Relaxed surfaces of Ta2O5 (C2)

Miller indices refer to the conventional cell with roughly a = 6.1 Å, b = 5.2 Å, c = 5.8 Å, beta = 118.8°. A slab's termination, or an adsorbate's site, needn't be the most stable one. Unless it was free, the lattice is the bulk crystal's, which may come from another functional.

A (11-2) slab (50 O and 20 Ta atoms), relaxed in r2SCAN with the first 28 atoms held:
70
Lattice="7.9151 0 0 -0.8097 7.8984 0 0 0 27.4686" pbc="T T F"
Ta 0.584 1.737 11.376
Ta 4.541 1.737 11.376
O 1.815 3.246 11.79
O 5.773 3.246 11.79
O 2.655 7.864 12.477
O 6.612 7.864 12.477
O 1.239 6.105 12.975
O 5.197 6.105 12.975
O 0.04 2.354 13.077
O 3.997 2.354 13.077
O 3.324 4.756 13.127
O 7.282 4.756 13.127
Ta 1.114 4.004 13.372
Ta 5.071 4.004 13.372
Ta 3.098 6.645 13.89
Ta 7.056 6.645 13.89
O 1.182 0.256 14.304
O 5.139 0.256 14.304
O 2.021 4.874 14.991
O 5.979 4.874 14.991
O 0.605 3.115 15.489
O 4.563 3.115 15.489
O 2.691 1.766 15.641
O 6.648 1.766 15.641
O 2.554 7.262 15.59
O 6.512 7.262 15.59
Ta 0.48 1.014 15.885
Ta 4.438 1.014 15.885
O 3.677 1.301 7.313
O 5.012 6.303 7.251
O 7.307 1.002 7.576
O 5.516 3.318 7.795
O 1.363 3.059 7.876
O -0.42 4.846 7.886
Ta 7.313 2.635 8.113
O 3.244 4.536 8.083
Ta 1.382 5.141 8.382
Ta 3.226 2.498 8.45
Ta 5.251 5.18 8.503
O 1.739 6.999 8.512
O 6.445 6.362 9.686
O 4.437 2.923 9.938
O -0.114 2.731 9.976
O 4.527 0.042 10.238
O 2.565 1.447 10.189
O 1.356 5.259 10.218
O 4.173 5.636 10.321
Ta 1.898 7.155 10.422
O 6.37 1.093 10.942
O 0.231 7.78 10.856
Ta 5.353 6.993 10.974
Ta 2.445 3.565 16.268
Ta 6.644 3.739 16.283
O 0.03 5.171 16.786
O -0.014 7.694 17.416
O 4.906 0.997 17.713
O 1.323 2.25 17.708
O 3.085 4.374 17.874
O 6.09 4.265 18.002
Ta 7.142 5.996 18.348
O 2.171 7.075 18.284
O 5.467 6.756 18.633
Ta 1.78 0.726 18.897
Ta 2.374 5.524 19.203
Ta 5.033 0.173 19.511
O 0.572 5.124 19.542
O 3.293 1.12 19.924
O -0.138 7.59 19.864
O 3.483 6.323 20.436
O 6.122 1.108 20.45

A (100) slab (20 O and 8 Ta atoms), relaxed in r2SCAN with the first 10 atoms held:
28
Lattice="5.1293 0 0 0 5.7676 0 0 0 24.8933" pbc="T T F"
O 3.449 1.783 10.72
O 1.237 2.85 11.119
O 3.449 3.916 11.517
O 0.131 0.698 12.049
Ta 0.01 4.583 12.131
O 2.696 0.659 12.844
Ta 2.574 2.542 12.762
O 0.884 3.208 13.376
O 3.801 4.275 13.775
O 0.884 5.341 14.173
O 1.878 0.194 6.576
Ta 2.811 0.054 8.009
O 3.492 3.97 7.976
O 4.212 1.35 8.436
O 1.596 1.782 8.888
Ta 2.729 3.219 9.532
O 1.972 4.995 9.587
Ta 0.078 1.114 10.109
O 4.847 5.058 10.133
Ta 2.642 0.243 14.785
O 2.283 2.067 14.76
O 4.537 2.13 15.306
Ta 0.164 3.906 15.361
O 4.161 5.343 16.005
O 1.647 0.008 16.458
Ta 0.247 1.304 16.884
O 0.927 3.155 16.918
O 4.443 1.163 18.318

A (11-2) slab (25 O and 10 Ta atoms), relaxed in r2SCAN with the first 15 atoms held:
35
Lattice="3.9576 0 0 -0.8097 7.8984 0 0 0 28.7548" pbc="T T F"
Ta 0.584 1.737 12.063
O 1.815 3.246 12.477
O 2.655 7.864 13.165
O 1.239 6.105 13.662
O 0.04 2.354 13.764
O 3.324 4.756 13.815
Ta 1.114 4.004 14.059
Ta 3.098 6.645 14.577
O 1.182 0.256 14.991
O 2.021 4.874 15.678
O 0.605 3.115 16.176
O 2.691 1.766 16.328
O 2.554 7.262 16.277
Ta 0.48 1.014 16.572
Ta 2.464 3.655 17.091
O 0.152 1.725 7.469
O 2.107 3.631 8.376
Ta 0.132 3.057 8.555
O 0.122 5.291 8.599
Ta 2.114 5.632 9.091
O 1.929 7.379 9.449
O 0.23 2.544 10.329
O 2.032 5.267 10.862
O -0.111 7.377 11.277
O 2.449 1.177 11.514
Ta 1.721 7.109 11.655
O -0.18 5.138 17.273
O 0.376 7.555 17.764
O 1.107 2.101 18.297
Ta 2.978 6.254 18.624
O 2.022 4.549 18.736
O 3.215 0.258 19.361
Ta 1.3 0.733 19.727
O 0.238 6.441 19.958
O 1.317 1.565 21.226

A (111) slab (40 O and 16 Ta atoms), relaxed in r2SCAN with the first 20 atoms held:
56
Lattice="1.2473 7.6171 0 -7.9151 0 0 0 0 25.3262" pbc="T T F"
Ta -4.445 2.643 11.064
Ta -0.488 2.643 11.064
Ta -4.548 7.209 11.146
Ta -0.591 7.209 11.146
O -6.304 1.814 11.729
O -2.347 1.814 11.729
O -3.847 5.751 12.119
O 0.111 5.751 12.119
O -5.522 3.983 12.663
O -1.564 3.983 12.663
O -5.623 7.15 12.821
O -1.665 7.15 12.821
O -4.219 2.154 13.042
O -0.261 2.154 13.042
Ta -5.079 5.553 13.671
Ta -1.121 5.553 13.671
Ta -6.429 2.502 13.752
Ta -2.472 2.502 13.752
O -6.938 4.723 14.335
O -2.98 4.723 14.335
O -7.513 0.608 6.947
O -5.651 3.544 7.198
O -0.913 3.625 7.361
O -3.059 5.479 7.811
O -3.937 1.464 7.893
Ta -4.033 3.317 8.11
O 0.905 5.674 8.178
Ta 0.556 3.779 8.286
Ta -6.646 7.516 8.479
Ta -2.65 7.052 8.659
O -1.939 0.049 9.018
O -4.683 7.024 9.175
O 0.045 1.944 9.328
O -5.446 3.388 9.567
O -3.098 3.327 9.839
O -0.133 4.2 10.204
O -2.134 6.225 10.255
O -4.379 0.828 10.493
O -6.629 7.499 10.665
O -5.491 1.098 14.55
O -2.216 0.889 14.638
O -5.822 6.835 15.022
O -7.406 2.225 15.463
O -0.944 5.61 15.626
O -2.958 2.865 15.709
O -5.017 4.726 15.804
Ta -6.534 0.698 16.25
O -3.277 6.872 16.192
Ta -3.411 0.934 16.378
Ta -3.182 4.899 16.438
Ta -6.905 5.512 16.396
O -5.108 1.533 17.164
O -6.325 7.131 17.35
O -2.304 0.593 17.631
O -7.09 4.312 17.608
O -3.083 4.524 18.11

A (22-1) slab (60 O and 24 Ta atoms), relaxed in r2SCAN with the first 30 atoms held:
84
Lattice="3.9576 0 0 0.8753 20.3431 0 0 0 26.6117" pbc="T T F"
O 2.691 9.202 11.354
O 3.128 19.373 11.354
O 1.182 7.197 11.576
O 1.619 17.369 11.576
Ta 0.48 8.878 12.075
Ta 0.918 19.05 12.075
O 2.049 4.837 12.204
O 2.486 15.008 12.204
Ta 3.908 5.878 12.417
Ta 4.345 16.049 12.417
O 0.95 0.491 12.517
O 1.388 10.663 12.517
O 3.364 7.552 13.101
O 3.801 17.723 13.101
O 0.176 4.045 13.306
O 0.614 14.216 13.306
O 2.625 2.04 13.528
O 3.063 12.212 13.528
Ta 1.924 3.721 14.027
Ta 2.361 13.893 14.027
O 3.929 9.851 14.156
O 4.367 20.023 14.156
Ta 1.393 0.72 14.369
Ta 1.831 10.892 14.369
O 2.831 5.506 14.469
O 3.268 15.677 14.469
O 0.849 2.395 15.053
O 1.287 12.566 15.053
O 2.057 9.059 15.258
O 2.495 19.23 15.258
O 1.057 8.43 6.791
O 1.441 18.793 6.867
O 0.123 1.25 7.131
O 3.126 6.333 7.088
O 3.511 16.793 7.399
Ta 0.914 6.544 7.603
Ta 1.339 17.109 7.841
Ta 1.031 20.191 8.123
Ta 0.666 9.423 8.317
O 2.609 9.972 8.513
O 1.403 5.07 8.64
O 1.962 15.234 8.727
O 2.078 0.095 8.789
O 0.559 7.722 9.093
O 1.099 18.11 9.28
O 3.163 12.631 9.492
O 2.834 2.6 9.581
O 0.117 0.362 10.244
O 0.626 10.419 10.16
Ta 2.445 14.318 10.218
Ta 1.99 4.086 10.275
Ta 1.97 0.984 10.616
O 3.769 5.029 10.594
Ta 2.376 11.226 10.615
O 4.238 15.095 10.601
O 1.088 2.642 11.156
O 1.507 12.757 11.172
O 1.125 17.117 15.385
O 1.457 4.367 15.872
O 0.657 6.762 15.863
Ta 3.97 8.566 15.985
O 1.903 14.723 15.977
Ta 4.49 18.852 16.081
O 0.075 0.496 16.259
Ta 3.912 15.858 16.27
Ta 2.635 5.857 16.499
O 3.322 17.362 17.049
O 1.858 1.965 17.114
O 2.749 7.667 17.142
O 2.304 11.652 17.118
O 3.396 4.155 17.324
O 0.6 9.634 17.314
O 3.868 14.083 17.328
Ta 1.199 3.614 17.81
O 1.234 19.021 17.798
Ta 1.841 13.821 17.895
Ta 0.745 0.633 18.129
O 1.633 5.489 18.136
Ta 1.605 10.835 18.611
O 2.467 0.265 18.711
O 1.879 15.364 18.685
O 0.423 2.39 19.059
O 1.285 12.588 19.279
O 3.176 10.372 19.356
